Relaxed surfaces of HfWC2 (P63/mmc)

Miller indices refer to the conventional cell with roughly a = 3.1 Å, c = 11.0 Å. A slab's termination, or an adsorbate's site, needn't be the most stable one. Unless it was free, the lattice is the bulk crystal's, which may come from another functional.

A (10-13) slab (40 C, 20 Hf and 20 W atoms), relaxed in r2SCAN:
80
Lattice="6.2405 0 0 1.5601 13.3492 0 0 0 25.7344" pbc="T T F"
Hf 6.241 0.021 7.64
C 4.681 10.742 8.133
C 1.564 11.179 8.117
C 3.12 4.056 8.377
C 6.241 4.146 8.46
W 1.513 2.735 8.613
W 4.726 2.736 8.612
Hf 1.563 5.937 8.596
Hf 4.679 5.953 8.585
C 3.094 7.547 8.577
C 6.267 7.54 8.578
W 1.565 9.096 8.871
W 4.68 9.053 8.925
C 1.563 0.56 8.972
C 4.678 0.561 8.97
Hf 3.17 11.708 9.527
Hf 6.192 11.704 9.523
C 3.1 9.504 10.305
C 6.262 9.501 10.303
W 3.121 0.969 10.485
W 6.24 1.009 10.558
C 1.555 2.59 10.627
C 4.686 2.591 10.626
Hf 3.122 4.262 10.758
Hf 6.239 4.278 10.782
C 1.563 5.868 10.807
C 4.677 5.871 10.796
W 3.112 7.386 10.922
W 6.249 7.388 10.922
C 1.559 12.262 11.163
C 4.681 12.259 11.162
Hf 1.561 10.107 11.787
Hf 4.68 10.079 11.793
C 1.558 7.869 12.397
C 4.682 7.864 12.397
C 3.12 0.924 12.713
W 3.117 12.725 12.681
W 6.245 12.721 12.682
C 6.241 0.92 12.752
Hf 1.56 2.572 12.867
Hf 4.68 2.572 12.867
C 3.12 4.224 12.983
C 6.24 4.221 13.021
W 1.564 5.769 13.053
W 4.676 5.772 13.053
C 3.122 10.624 13.337
C 6.238 10.629 13.338
Hf 3.12 8.387 13.947
Hf 6.241 8.414 13.941
C 3.121 6.232 14.571
C 6.239 6.234 14.572
W 1.568 11.107 14.812
W 4.672 11.105 14.813
C 3.117 12.625 14.927
C 6.244 12.622 14.938
Hf 3.122 0.866 14.953
Hf 6.239 0.882 14.977
C 1.566 2.554 15.107
C 4.674 2.554 15.108
W 3.121 4.136 15.177
W 6.24 4.176 15.249
C 1.58 8.99 15.429
C 4.659 8.993 15.432
Hf 1.511 6.786 16.207
Hf 4.729 6.79 16.212
C 1.558 4.584 16.762
C 4.683 4.583 16.764
W 6.241 9.441 16.81
W 3.116 9.398 16.863
W 1.607 2.41 17.121
W 4.635 2.408 17.122
Hf 6.242 12.54 17.149
Hf 3.118 12.556 17.138
C 1.586 10.947 17.157
C 4.654 10.954 17.157
C 3.12 0.999 17.274
C 6.241 1.088 17.357
C 3.117 7.315 17.617
C 6.24 7.751 17.601
Hf 3.119 5.123 18.094

A (11-28) slab (44 C, 22 Hf and 22 W atoms), relaxed in r2SCAN:
88
Lattice="5.4044 0 0 0 16.3786 0 0 0 25.1815" pbc="T T F"
C 0.819 0.913 7.526
C 0.951 4.718 7.489
C 4.585 9.102 7.526
C 4.453 12.907 7.489
Hf 0.068 7.119 7.608
Hf 5.336 15.308 7.608
W 1.66 2.872 7.807
W 3.744 11.062 7.807
C 3.494 3.457 8.465
C 1.822 7.798 8.528
C 1.91 11.646 8.465
C 3.583 15.987 8.528
Hf 2.626 5.703 8.598
Hf 2.778 13.892 8.598
W 4.466 1.578 8.703
W 0.938 9.768 8.703
W 1.812 0.397 9.524
Hf 5.308 4.499 9.483
C 4.498 6.605 9.508
W 3.593 8.586 9.524
Hf 0.097 12.689 9.483
C 0.906 14.794 9.508
C 0.858 2.442 9.601
C 4.546 10.632 9.601
C 3.595 1.212 10.573
Hf 2.657 3.322 10.623
C 1.788 5.401 10.583
W 0.914 7.394 10.574
C 1.809 9.401 10.573
Hf 2.747 11.511 10.623
C 3.617 13.59 10.583
W 4.49 15.583 10.574
C 0.911 0.03 11.509
C 4.493 8.22 11.509
Hf 5.38 2.116 11.59
C 4.496 4.204 11.616
W 3.609 6.209 11.555
Hf 0.024 10.305 11.59
C 0.908 12.393 11.616
W 1.795 14.398 11.555
C 1.802 7.024 12.532
C 3.602 15.213 12.532
Hf 2.702 0.924 12.591
C 1.802 3.013 12.649
W 0.891 5.018 12.591
Hf 2.702 9.113 12.591
C 3.602 11.202 12.649
W 4.513 13.208 12.591
W 3.609 3.827 13.626
C 4.496 5.833 13.566
Hf 5.38 7.921 13.592
W 1.795 12.017 13.626
C 0.908 14.022 13.566
Hf 0.024 16.11 13.592
C 4.493 1.817 13.672
C 0.911 10.006 13.672
C 1.809 0.636 14.608
W 0.914 2.642 14.608
C 1.788 4.636 14.599
Hf 2.657 6.714 14.558
C 3.595 8.825 14.608
W 4.49 10.832 14.608
C 3.617 12.825 14.599
Hf 2.747 14.904 14.558
C 0.858 7.594 15.581
C 4.546 15.783 15.581
W 3.593 1.45 15.658
C 4.498 3.432 15.673
Hf 5.308 5.537 15.699
W 1.812 9.639 15.658
C 0.906 11.621 15.673
Hf 0.097 13.726 15.699
W 0.938 0.269 16.479
W 4.466 8.458 16.479
Hf 2.626 4.333 16.583
Hf 2.778 12.523 16.583
C 1.822 2.238 16.653
C 3.494 6.58 16.717
C 3.583 10.428 16.653
C 1.91 14.769 16.717
W 1.66 7.164 17.375
W 3.744 15.353 17.375
Hf 0.068 2.917 17.573
Hf 5.336 11.107 17.573
C 4.585 0.934 17.655
C 0.951 5.319 17.692
C 0.819 9.123 17.655
C 4.453 13.508 17.692

A (10-14) slab (24 C, 12 Hf and 12 W atoms), relaxed in r2SCAN:
48
Lattice="3.1202 0 0 0 15.1431 0 0 0 25.7245" pbc="T T F"
W 0 0.589 7.803
C 1.56 1.971 7.751
C 0 13.645 7.787
Hf 0 11.544 8.143
Hf 0 3.821 8.17
C 1.56 5.383 8.353
C 0 8.779 8.373
W 0 6.883 8.883
W 1.56 13.811 9.411
C 1.56 11.627 9.646
C 0 0.239 9.762
Hf 1.56 9.337 9.882
Hf 1.56 1.853 10.107
C 1.56 7.082 10.341
C 0 3.427 10.36
W 1.56 4.902 10.679
W 0 11.835 11.254
C 1.56 13.374 11.549
C 0 9.676 11.575
Hf 0 7.44 11.904
Hf 0 14.994 11.934
C 0 5.167 12.214
C 1.56 1.473 12.312
W 0 3.003 12.585
W 1.56 9.924 13.139
C 0 11.454 13.412
C 1.56 7.761 13.51
Hf 1.56 5.488 13.82
Hf 1.56 13.076 13.79
C 1.56 3.251 14.15
C 0 14.697 14.175
W 1.56 1.092 14.47
W 0 8.025 15.045
C 0 5.845 15.383
C 1.56 9.501 15.365
Hf 0 11.075 15.618
Hf 0 3.591 15.842
C 1.56 12.689 15.962
C 0 1.3 16.079
W 0 14.26 16.314
W 1.56 6.044 16.842
C 1.56 4.148 17.351
C 0 7.544 17.371
Hf 1.56 1.384 17.582
Hf 1.56 9.107 17.555
W 1.56 12.338 17.921
C 1.56 14.426 17.937
C 0 10.957 17.973
